Relaxed structures from a DFT study of an O vacancy near the interface of amorphous Al2O3 on amorphous InGa3Zn2O8

They can include metastable forms and reference structures, such as a clean host or a free molecule. Learned potentials proposed many of the starting structures, and made any amorphous part.

A periodic cell (Al52Ga30In10O157Zn20, charge +2), relaxed in r2SCAN:
269
Lattice="11 0 0 0 11 0 0 0 25.3497" pbc="T T T"
Ga 8.342 3.854 0.247
O 7.848 9.369 0.235
O 0.246 9.903 0.312
In 2.487 3.896 0.422
Zn 7.482 0.284 0.737
Zn 3.571 0.688 0.682
Ga 5.537 5.2 0.89
O 5.754 7.193 0.902
Ga 3.271 7.306 1.026
Ga 9.55 9.078 0.953
O 3.683 5.477 1.143
O 5.768 3.115 1.204
O 8.889 5.42 1.201
In 10.892 6.167 1.206
O 1.425 7.722 1.216
O 8.944 2.773 1.645
O 2.931 2.3 1.69
Zn 10.894 2.883 1.701
O 0.337 0.996 1.761
Zn 1.421 9.715 1.918
O 3.246 10.213 1.864
O 6.191 0.247 2.239
O 8.925 10.516 2.2
O 0.737 4.493 2.333
O 9.82 7.764 2.343
Ga 5.953 2.013 2.615
O 6.027 5.408 2.725
O 3.89 7.865 2.725
Zn 8.3 6.361 2.857
Ga 5.609 7.225 2.993
Ga 10.268 0.37 3.126
Zn 8.564 3.619 3.28
O 7.233 7.954 3.279
Ga 2.739 2.009 3.464
O 0.348 9.828 3.62
Ga 3.828 9.955 3.571
In 7.234 9.966 3.552
O 4.578 2.511 3.842
Zn 4.709 4.542 3.763
O 0.98 6.768 3.931
O 7.18 2.337 3.992
Ga 10.689 8.069 3.958
Ga 1.255 4.866 4.065
O 2.83 0.402 4.276
O 9.947 1.766 4.313
Zn 2.853 7.134 4.289
O 8.719 5.137 4.354
O 1.635 2.939 4.576
O 3.091 5.158 4.619
O 5.359 9.901 4.666
O 5.04 7.155 4.986
O 2.927 8.933 5.092
O 8.534 10.613 5.061
Ga 8.261 1.451 5.247
Zn 1.552 10.364 5.175
O 5.899 4.3 5.445
Ga 5.495 2.492 5.511
O 9.92 7.894 5.599
Zn 10.642 3.052 5.712
O 0.571 4.764 5.851
Ga 4.609 8.682 5.924
Zn 4.837 5.772 6.241
O 6.576 1.16 6.25
In 7.766 4.914 6.253
O 8.784 2.818 6.47
In 2.421 3.767 6.493
Zn 10.781 6.382 6.59
O 0.34 10.185 6.601
O 4.072 2.494 6.728
In 9.079 9.443 6.717
O 7.041 9.208 7.34
O 0.774 2.545 7.502
O 9.242 5.626 7.465
O 1.367 7.172 7.543
Ga 6.195 10.805 7.48
Zn 0.126 0.758 7.601
O 3.616 5.142 7.65
O 6.311 6.041 7.591
O 4.311 8.286 7.752
Ga 0.898 8.866 7.841
O 4.379 0.117 7.902
O 9.202 0.353 8.133
O 6.419 3.464 8.118
Ga 4.943 2.008 8.319
In 8.091 2.235 8.425
O 10.127 8.816 8.498
Ga 5.245 4.789 8.717
Zn 2.888 6.688 8.666
In 6.272 7.734 8.848
O 2.072 9.893 8.785
O 6.464 0.988 8.925
Ga 3.934 9.689 9.044
Ga 0.298 2.938 9.281
Zn 9.173 5.355 9.304
O 4.407 3.189 9.625
O 9.512 3.38 9.563
O 0.185 1.061 9.798
O 1.631 4.067 9.807
O 4.889 6.234 9.866
O 7.986 7.087 9.923
O 5.586 9.459 9.935
Ga 9.586 0.029 9.983
Ga 9.621 7.957 10.028
Zn 1.804 0.118 10.265
O 10.449 6.385 10.372
Zn 6.401 0.122 10.723
O 8.265 1.033 10.747
O 2.418 7.021 10.685
Ga 3.06 3.319 10.799
O 9.866 9.521 11.052
O 3.055 9.878 11.131
In 1.001 5.465 11.317
O 2.421 1.685 11.385
Ga 4.305 6.461 11.65
In 9.203 2.651 11.766
Zn 7.751 6.314 11.782
O 5.322 1.066 12.043
O 0.057 3.587 12.041
O 3.429 4.704 12
Ga 2.256 8.438 11.966
O 8.187 4.489 12.109
O 5.993 6.998 12.289
Zn 3.714 0.191 12.483
O 10.316 1.062 12.833
Ga 1.092 1.507 12.769
O 8.455 7.888 12.903
Ga 9.849 9.112 12.918
O 3.506 7.57 13.018
O 0.658 8.358 12.984
Ga 6.189 1.905 13.401
O 0.749 5.675 13.354
O 2.02 10.986 13.419
Ga 6.679 8.285 13.485
O 8.035 2.151 13.631
O 5.985 3.72 13.614
Zn 4.116 4.193 13.729
O 6.56 10.085 13.73
Al 7.836 4.123 13.82
Al 0.213 4.078 13.871
O 1.433 2.766 13.991
Al 0.761 7.116 14.313
O 9.731 10.044 14.477
Ga 9.46 0.961 14.604
O 9.558 4.042 14.551
O 7.516 5.651 14.745
Al 3.786 7.547 14.858
O 4.223 5.737 14.99
O 5.53 1.393 15.099
O 5.792 7.643 15.062
O 3.442 9.35 15.098
Al 2.067 10.488 15.116
O 2.135 6.871 15.322
O 10.354 7.321 15.306
Al 6.492 10.872 15.289
O 3.332 3.465 15.491
Al 5.902 5.815 15.601
Al 8.794 6.526 15.713
Al 1.547 2.533 15.791
O 0.867 4.313 15.781
Al 2.567 5.164 15.846
O 8.079 0.404 15.897
O 10.589 1.935 15.853
O 2.356 0.971 16.003
Al 9.995 9.021 16.003
O 0.75 9.666 16.012
O 8.305 8.243 16.081
Al 4.829 2.728 16.154
Al 9.861 3.588 16.359
O 5.878 4.15 16.439
O 5.798 9.83 16.502
Al 6.644 8.241 16.728
Al 4.135 9.397 16.75
O 8.169 2.894 16.938
O 9.053 5.205 16.897
O 4.123 7.674 17.004
O 6.749 6.397 17.15
Al 7.385 4.445 17.349
Al 8.044 1.236 17.47
O 2.656 5.316 17.594
O 4.4 1.982 17.652
O 1.645 2.598 17.736
O 2.982 10.234 17.654
Al 1.235 9.652 17.751
Al 2.778 1.06 17.905
Al 2.948 6.993 18.14
O 10.268 9.149 18.054
O 10.424 3.497 18.17
O 1.49 7.986 18.224
O 6.62 0.647 18.328
Al 1.305 4.351 18.372
O 9.453 0.836 18.465
Al 0.017 1.826 18.517
O 6.934 8.563 18.456
O 0.998 0.24 18.558
O 0.228 5.747 18.596
Al 9.562 5.08 18.946
Al 7.342 6.858 18.922
Al 10.852 7.456 18.946
O 7.604 4.807 19.069
O 9.094 6.892 19.056
Al 5.223 1.596 19.209
Al 9.537 10.265 19.329
Al 6.467 10.092 19.37
O 3.486 0.977 19.663
O 4.822 9.372 19.666
O 3.543 6.81 19.772
O 6.04 2.945 20.142
O 1.995 4.246 20.082
O 6.052 6.464 20.085
O 0.572 1.917 20.227
O 8.044 10.089 20.225
Al 1.088 0.166 20.461
Al 6.237 4.728 20.53
O 5.792 0.489 20.622
Al 4.991 7.848 20.646
O 2.218 9.76 20.602
O 9.862 4.718 20.67
O 0.273 7.524 20.67
O 10.54 10.331 20.745
Al 3.889 10.521 20.672
Al 3.027 5.516 20.837
Al 1.391 3.034 21.256
O 4.463 4.654 21.445
Al 6.643 1.84 21.492
Al 0.114 5.85 21.527
Al 1.817 8.162 21.538
O 6.323 8.574 21.658
O 1.863 6.251 21.933
O 3.678 8.141 21.918
Al 7.686 9.569 21.89
O 8.323 2.345 21.994
O 7.267 4.893 22.039
Al 8.96 4.216 22.154
O 1.09 0.423 22.261
O 2.77 2.454 22.269
O 0.465 3.965 22.397
O 4.001 10.922 22.495
Al 10.709 10.191 22.571
Al 4.205 3.407 22.685
O 9.183 9.064 22.705
O 9.86 6.04 22.769
O 7.176 0.083 22.867
O 5.692 2.46 22.862
Al 2.561 0.819 23.049
O 0.895 8.847 23.042
Al 8.508 1.333 23.472
Al 6.652 5.758 23.464
Al 9.31 7.483 23.536
Al 4.263 7.899 23.532
Al 5.453 10.77 23.544
O 5.083 6.392 23.65
O 10.027 0.475 23.874
O 9.303 3.784 23.966
Al 0.069 3.972 24.074
O 7.654 7.103 24.053
O 5.429 9.122 24.203
O 4.093 3.483 24.452
O 2.134 0.545 24.706
O 2.917 8.031 24.679
Al 5.749 2.563 24.772
O 6.686 4.54 24.829
Al 1.077 8.411 24.787
O 5.165 0.834 24.925
O 7.576 1.885 24.89
O 0.956 5.177 24.998
O 10.307 7.71 24.994
O 0.54 2.608 25.102
Al 6.653 8.174 25.085
Al 0.421 0.759 25.23

A periodic cell (Al52Ga30In10O157Zn20, charge +2), relaxed in r2SCAN:
269
Lattice="11 0 0 0 11 0 0 0 25.3497" pbc="T T T"
Ga 8.352 3.862 0.239
O 7.858 9.367 0.248
O 0.274 9.902 0.303
In 2.513 3.908 0.423
Zn 7.519 0.301 0.691
Zn 3.594 0.678 0.659
O 5.632 7.217 0.81
Ga 5.549 5.242 0.929
Ga 9.579 9.078 0.933
Ga 3.422 7.339 1.006
O 5.799 3.165 1.212
O 8.94 5.41 1.207
O 3.692 5.47 1.179
In 10.96 6.174 1.227
O 1.505 7.713 1.205
O 8.948 2.775 1.65
O 2.981 2.296 1.669
Zn 10.899 2.887 1.686
O 0.377 1.007 1.759
O 3.285 10.142 1.763
Zn 1.452 9.672 1.899
O 6.248 0.294 2.184
O 8.975 10.526 2.18
O 0.779 4.466 2.344
O 9.855 7.768 2.33
Ga 5.999 2.038 2.598
O 6.028 5.477 2.775
Zn 8.317 6.377 2.817
O 3.926 7.853 2.785
Ga 10.319 0.366 3.114
O 7.266 7.962 3.202
Zn 8.574 3.667 3.256
Ga 5.616 7.253 3.259
Ga 2.778 1.991 3.434
Ga 3.861 9.892 3.473
In 7.273 9.981 3.48
O 0.379 9.815 3.604
O 4.612 2.511 3.842
Zn 4.738 4.543 3.801
O 0.979 6.734 3.906
Ga 10.716 8.061 3.945
O 7.209 2.364 3.999
Ga 1.307 4.842 4.072
O 2.858 0.354 4.175
O 10.022 1.743 4.339
Zn 2.827 7.14 4.311
O 8.709 5.162 4.354
O 5.399 9.843 4.491
O 1.731 2.93 4.596
O 3.133 5.191 4.664
O 5.12 7.243 5.133
O 2.909 8.915 5.082
Zn 1.59 10.369 5.142
O 8.525 10.606 5.054
Ga 8.329 1.463 5.226
Ga 5.538 2.459 5.486
O 5.874 4.284 5.528
O 9.973 7.884 5.596
Zn 10.658 3.073 5.742
O 0.621 4.752 5.857
Ga 4.556 8.831 5.978
O 6.681 1.211 6.261
In 7.788 4.912 6.259
Zn 4.836 5.829 6.328
O 8.813 2.839 6.477
In 2.473 3.722 6.512
Zn 10.813 6.368 6.59
O 0.378 10.188 6.581
In 9.167 9.439 6.694
O 4.116 2.339 6.77
O 4.551 10.344 7.137
Ga 6.316 10.743 7.316
O 0.819 2.543 7.508
O 9.261 5.653 7.464
O 7.226 9.173 7.453
Zn 0.149 0.77 7.565
O 6.365 6.004 7.639
O 1.33 7.189 7.589
O 3.656 5.051 7.709
O 4.236 7.919 7.834
Ga 0.964 8.91 7.852
O 9.197 0.362 8.047
O 6.525 3.491 8.235
Ga 5.076 2.247 8.322
In 8.11 2.161 8.441
O 10.22 8.972 8.606
Zn 2.866 6.635 8.674
O 2.206 10.013 8.664
O 6.182 0.88 8.817
Ga 5.314 4.85 8.81
Ga 3.987 9.528 8.776
In 6.314 7.715 8.872
Ga 0.324 2.903 9.299
Zn 9.207 5.341 9.3
O 9.541 3.363 9.546
O 0.192 0.996 9.745
O 4.481 3.248 9.717
O 1.656 4.036 9.812
O 8.03 7.091 9.945
O 5.493 9.459 9.859
Ga 9.594 10.948 9.899
O 5.023 6.217 9.985
Ga 9.664 7.956 10.045
Zn 1.829 0.083 10.259
O 10.501 6.382 10.336
O 8.217 1.045 10.534
Zn 6.292 0.11 10.659
O 2.442 6.967 10.698
Ga 3.072 3.307 10.831
O 9.793 9.521 11.093
O 2.943 9.842 11.191
In 1.012 5.432 11.326
O 2.408 1.673 11.375
In 9.174 2.621 11.725
Ga 4.314 6.453 11.7
Zn 7.737 6.315 11.798
O 5.288 1.021 12.04
O 0.039 3.557 12.024
O 3.407 4.693 12.033
Ga 2.225 8.384 11.988
O 8.177 4.475 12.09
O 5.998 7.013 12.337
Zn 3.67 0.139 12.493
O 10.28 1.048 12.794
Ga 1.064 1.498 12.757
Ga 9.832 9.099 12.944
O 3.488 7.544 13.046
O 8.459 7.859 12.955
O 0.626 8.324 12.996
Ga 6.162 1.875 13.39
O 0.708 5.654 13.355
O 1.98 0.003 13.451
Ga 6.688 8.284 13.528
O 8.012 2.119 13.582
O 5.972 3.695 13.598
Zn 4.109 4.179 13.75
O 6.565 10.086 13.747
Al 7.817 4.108 13.802
Al 0.185 4.053 13.863
O 1.41 2.754 13.985
Al 0.733 7.088 14.326
O 9.531 4.008 14.54
O 9.731 10.046 14.493
Ga 9.444 0.955 14.594
O 7.5 5.635 14.741
Al 3.768 7.539 14.885
O 4.214 5.728 15.004
O 5.514 1.387 15.098
O 5.783 7.639 15.086
O 3.427 9.349 15.104
Al 2.05 10.487 15.132
O 2.115 6.852 15.325
O 10.34 7.313 15.33
Al 6.482 10.873 15.303
O 3.316 3.453 15.494
Al 5.893 5.81 15.609
Al 8.772 6.525 15.715
O 10.576 1.925 15.842
Al 1.528 2.521 15.788
O 0.845 4.299 15.78
Al 2.55 5.15 15.848
O 8.069 0.41 15.897
O 2.348 0.968 16.019
Al 9.989 9.017 16.02
O 0.74 9.661 16.029
O 8.291 8.246 16.082
Al 4.818 2.722 16.159
Al 9.85 3.581 16.356
O 5.87 4.142 16.441
O 5.787 9.828 16.512
Al 6.635 8.239 16.739
Al 4.123 9.397 16.757
O 8.161 2.889 16.939
O 9.044 5.198 16.888
O 4.099 7.671 16.996
O 6.747 6.391 17.154
Al 7.38 4.438 17.35
Al 8.039 1.233 17.475
O 2.646 5.307 17.593
O 4.394 1.978 17.658
O 1.633 2.596 17.74
O 2.971 10.232 17.663
Al 1.229 9.651 17.765
Al 2.771 1.06 17.912
Al 2.934 6.985 18.138
O 10.26 9.147 18.062
O 10.412 3.494 18.169
O 1.481 7.982 18.229
O 6.616 0.641 18.329
Al 1.295 4.347 18.372
O 9.45 0.838 18.467
Al 0.011 1.828 18.524
O 6.93 8.556 18.464
O 0.988 0.241 18.566
O 0.222 5.744 18.588
Al 9.559 5.076 18.946
Al 7.342 6.852 18.926
Al 10.846 7.452 18.949
O 7.606 4.804 19.069
O 9.092 6.888 19.055
Al 5.223 1.589 19.214
Al 9.541 10.269 19.333
Al 6.466 10.088 19.382
O 4.814 9.375 19.649
O 3.483 0.975 19.669
O 3.546 6.808 19.763
O 6.052 2.939 20.135
O 1.989 4.252 20.079
O 6.052 6.459 20.084
O 0.567 1.923 20.234
O 8.05 10.096 20.225
Al 1.082 0.172 20.466
Al 6.236 4.723 20.531
O 5.798 0.487 20.625
Al 4.994 7.849 20.63
O 2.204 9.763 20.592
O 9.871 4.722 20.67
O 0.271 7.522 20.671
Al 3.879 10.508 20.67
Al 3.032 5.516 20.829
O 10.537 10.335 20.754
Al 1.393 3.041 21.256
O 4.464 4.638 21.417
Al 6.657 1.84 21.486
Al 0.122 5.852 21.531
Al 1.818 8.166 21.531
O 6.332 8.592 21.626
O 1.876 6.26 21.927
O 3.681 8.176 21.889
Al 7.697 9.577 21.89
O 8.34 2.357 21.98
O 7.275 4.896 22.037
Al 8.966 4.224 22.149
O 1.092 0.427 22.264
O 2.773 2.464 22.267
O 0.478 3.979 22.398
O 4.003 10.935 22.487
Al 10.716 10.189 22.579
Al 4.215 3.412 22.675
O 9.188 9.066 22.717
O 9.864 6.044 22.771
O 7.194 0.103 22.858
O 5.706 2.472 22.854
Al 2.567 0.83 23.04
O 0.907 8.846 23.041
Al 8.53 1.358 23.462
Al 6.661 5.772 23.456
O 5.088 6.4 23.537
Al 9.322 7.484 23.55
Al 4.287 7.918 23.494
Al 5.464 10.802 23.525
O 10.034 0.48 23.882
O 9.315 3.784 23.961
Al 0.081 3.977 24.075
O 7.66 7.114 24.067
O 5.453 9.148 24.165
O 4.108 3.498 24.441
O 2.149 0.559 24.697
O 2.957 8.034 24.655
Al 5.76 2.598 24.768
O 6.695 4.577 24.839
Al 1.125 8.399 24.782
O 5.186 0.862 24.912
O 7.593 1.919 24.877
O 0.973 5.175 25.001
O 10.338 7.705 24.997
O 0.546 2.61 25.1
Al 6.644 8.194 25.08
Al 0.442 0.76 25.228

A periodic cell (Al52Ga30In10O157Zn20, charge +2), relaxed in HSE06:
269
Lattice="11 0 0 0 11 0 0 0 25.3497" pbc="T T T"
Ga 8.356 3.881 0.227
O 7.825 9.392 0.255
O 0.279 9.918 0.313
In 2.533 3.907 0.388
Zn 7.175 0.249 0.505
Zn 3.594 0.718 0.648
O 5.587 7.208 0.689
Ga 5.557 5.261 0.911
Ga 9.561 9.128 0.949
Ga 3.468 7.332 0.952
O 3.699 5.461 1.133
O 5.809 3.182 1.199
O 8.918 5.452 1.183
In 10.955 6.184 1.235
O 1.526 7.699 1.184
O 2.967 2.332 1.675
O 8.984 2.868 1.666
Zn 10.929 2.916 1.689
O 0.35 1.03 1.788
O 3.29 10.191 1.765
Zn 1.48 9.637 1.88
O 6.244 0.345 2.199
O 9.859 7.778 2.312
O 9.034 10.458 2.289
O 0.713 4.514 2.424
Ga 6.095 2.096 2.61
O 6.017 5.521 2.747
O 3.956 7.871 2.726
Zn 8.288 6.47 2.752
O 7.213 8.025 3.062
Ga 10.375 0.329 3.171
Zn 8.565 3.846 3.214
Ga 5.606 7.28 3.311
In 7.281 10.015 3.445
Ga 2.82 2.042 3.45
Ga 3.885 9.969 3.457
O 0.45 9.778 3.6
O 4.671 2.525 3.831
Zn 4.715 4.563 3.751
O 7.347 2.447 3.925
Ga 10.666 8.096 3.94
O 0.899 6.758 3.97
Ga 1.336 4.859 4.132
Zn 2.744 7.224 4.142
O 2.873 0.405 4.187
O 8.62 5.309 4.369
O 5.414 9.837 4.438
O 1.872 3.046 4.63
O 3.17 5.355 4.572
O 10.153 1.425 4.668
O 2.965 8.925 5.025
Zn 1.64 10.339 5.142
Ga 8.296 1.533 5.223
O 5.269 7.266 5.176
O 8.272 10.64 5.163
O 5.764 4.311 5.528
Ga 5.397 2.508 5.556
O 9.901 7.989 5.596
Ga 4.598 8.833 5.931
O 0.76 4.939 5.966
O 6.607 1.321 6.234
In 7.623 5.072 6.202
Zn 4.652 5.856 6.27
O 8.657 2.952 6.478
O 0.371 10.302 6.548
Zn 10.783 1.149 6.597
In 2.373 3.668 6.628
Zn 10.288 3.919 6.587
Zn 10.907 6.622 6.579
In 9.158 9.556 6.706
O 4.029 2.346 6.85
O 4.616 10.336 7.065
Ga 6.364 10.793 7.24
O 9.359 5.533 7.354
O 0.655 2.63 7.518
O 7.268 9.234 7.543
O 6.315 6.037 7.612
O 3.562 5.102 7.714
O 1.261 7.458 7.702
O 4.214 7.946 7.82
O 9.215 0.532 7.895
Ga 0.951 9.201 7.925
O 6.444 3.519 8.28
Ga 5.037 2.252 8.38
In 8.045 2.205 8.476
Zn 2.8 6.735 8.682
O 10.182 9.201 8.705
Ga 4.028 9.583 8.711
O 2.3 10.194 8.657
O 6.156 0.882 8.789
Ga 5.227 4.884 8.789
In 6.288 7.734 8.877
Zn 9.197 5.387 9.265
Ga 0.272 2.776 9.36
O 9.508 3.402 9.512
O 4.385 3.28 9.71
Ga 9.651 10.935 9.746
O 1.577 3.974 9.847
O 8.041 7.076 9.894
O 5.473 9.467 9.853
O 0.154 1.017 9.967
O 5.015 6.243 9.978
Ga 9.636 8.02 10.09
O 10.517 6.449 10.248
Zn 1.838 0.133 10.29
O 8.248 1.024 10.449
Zn 6.323 0.105 10.64
O 2.408 6.933 10.725
Ga 3.018 3.318 10.87
O 9.716 9.553 11.133
O 2.875 9.821 11.222
In 0.924 5.423 11.309
O 2.42 1.68 11.451
In 9.156 2.571 11.735
Ga 4.284 6.445 11.699
Zn 7.703 6.292 11.802
O 5.309 0.981 12.045
O 10.969 3.578 12.033
O 3.419 4.693 12.049
Ga 2.194 8.358 12.014
O 8.154 4.45 12.097
O 5.973 7.011 12.331
Zn 3.674 0.097 12.493
Ga 1.064 1.455 12.812
O 10.273 1.07 12.876
O 8.433 7.839 12.958
O 0.591 8.301 13.005
Ga 9.797 9.095 12.958
O 3.474 7.534 13.06
O 0.68 5.64 13.346
Ga 6.147 1.857 13.401
Ga 6.669 8.263 13.54
O 1.991 10.988 13.497
O 7.992 2.104 13.573
O 5.961 3.672 13.627
Al 7.803 4.086 13.809
Zn 4.109 4.185 13.766
O 6.551 10.06 13.777
Al 0.147 4.041 13.856
O 1.375 2.757 14
Al 0.71 7.065 14.328
O 9.711 10.027 14.517
Ga 9.439 0.947 14.629
O 9.51 3.992 14.563
O 7.488 5.614 14.76
Al 3.75 7.524 14.901
O 4.202 5.721 15.031
O 5.498 1.372 15.108
O 5.777 7.621 15.103
O 3.422 9.331 15.128
Al 2.053 10.474 15.173
O 2.095 6.831 15.322
O 10.322 7.293 15.338
Al 6.468 10.859 15.321
O 3.302 3.447 15.503
Al 5.882 5.798 15.627
Al 8.754 6.51 15.73
Al 1.505 2.524 15.802
O 0.829 4.295 15.803
O 8.049 0.419 15.907
O 10.564 1.922 15.883
Al 2.534 5.138 15.861
O 2.326 0.972 16.037
Al 9.985 8.994 16.023
O 0.729 9.646 16.045
O 8.288 8.229 16.108
Al 4.805 2.714 16.167
Al 9.842 3.578 16.373
O 5.859 4.132 16.461
O 5.779 9.812 16.531
Al 6.628 8.226 16.752
Al 4.117 9.379 16.779
O 9.035 5.193 16.908
O 8.155 2.888 16.967
O 4.082 7.655 17.007
O 6.74 6.379 17.167
Al 7.372 4.435 17.361
Al 8.027 1.231 17.488
O 2.626 5.303 17.604
O 4.388 1.968 17.667
O 2.952 10.229 17.655
O 1.623 2.594 17.755
Al 1.215 9.643 17.778
Al 2.763 1.058 17.915
Al 2.917 6.975 18.146
O 10.258 9.139 18.078
O 10.411 3.501 18.185
O 6.61 0.63 18.344
O 1.473 7.98 18.25
Al 1.271 4.346 18.371
O 9.446 0.839 18.467
Al 0.006 1.828 18.516
O 6.909 8.538 18.48
O 0.974 0.236 18.574
O 0.209 5.749 18.598
Al 7.335 6.841 18.937
Al 9.551 5.081 18.952
Al 10.834 7.452 18.961
O 7.594 4.806 19.08
O 9.082 6.884 19.069
Al 5.219 1.571 19.218
Al 9.547 10.276 19.33
Al 6.458 10.073 19.403
O 4.79 9.381 19.629
O 3.482 0.961 19.669
O 3.55 6.802 19.764
O 6.052 2.931 20.134
O 1.969 4.263 20.082
O 6.052 6.46 20.107
O 0.558 1.926 20.232
O 8.057 10.101 20.212
Al 1.061 0.178 20.466
Al 6.231 4.718 20.529
O 5.805 0.482 20.639
Al 4.987 7.856 20.614
O 2.173 9.767 20.59
O 9.871 4.728 20.678
O 0.26 7.521 20.682
Al 3.846 10.487 20.662
Al 3.029 5.514 20.827
O 10.523 10.342 20.763
Al 1.379 3.049 21.248
O 4.453 4.614 21.401
Al 6.672 1.842 21.472
Al 0.124 5.852 21.533
Al 1.802 8.171 21.528
O 6.32 8.652 21.582
O 1.879 6.272 21.924
O 3.669 8.219 21.865
Al 7.707 9.596 21.875
O 8.344 2.368 21.976
O 7.275 4.89 22.033
Al 8.965 4.231 22.148
O 1.073 0.43 22.264
O 2.755 2.464 22.256
O 0.486 3.99 22.404
O 3.978 10.953 22.474
Al 4.213 3.383 22.646
Al 10.707 10.198 22.584
O 9.182 9.075 22.717
O 5.699 2.443 22.841
O 9.872 6.047 22.782
O 7.213 0.117 22.857
Al 2.542 0.838 23.031
O 0.894 8.851 23.042
Al 6.656 5.791 23.429
O 5.091 6.432 23.433
Al 5.463 10.823 23.449
Al 8.546 1.391 23.467
Al 9.333 7.495 23.546
Al 4.284 7.944 23.462
O 10.035 0.493 23.887
O 9.32 3.778 23.953
O 7.66 7.132 24.035
Al 0.081 3.976 24.076
O 5.458 9.177 24.121
O 4.111 3.467 24.415
O 2.958 8.05 24.63
O 2.151 0.584 24.695
Al 5.782 2.629 24.746
O 6.686 4.594 24.814
Al 1.117 8.405 24.78
O 5.255 0.837 24.913
O 7.59 1.961 24.862
O 0.964 5.154 25.032
O 10.33 7.733 25.003
Al 6.638 8.206 25.034
O 0.55 2.612 25.104
Al 0.438 0.77 25.244
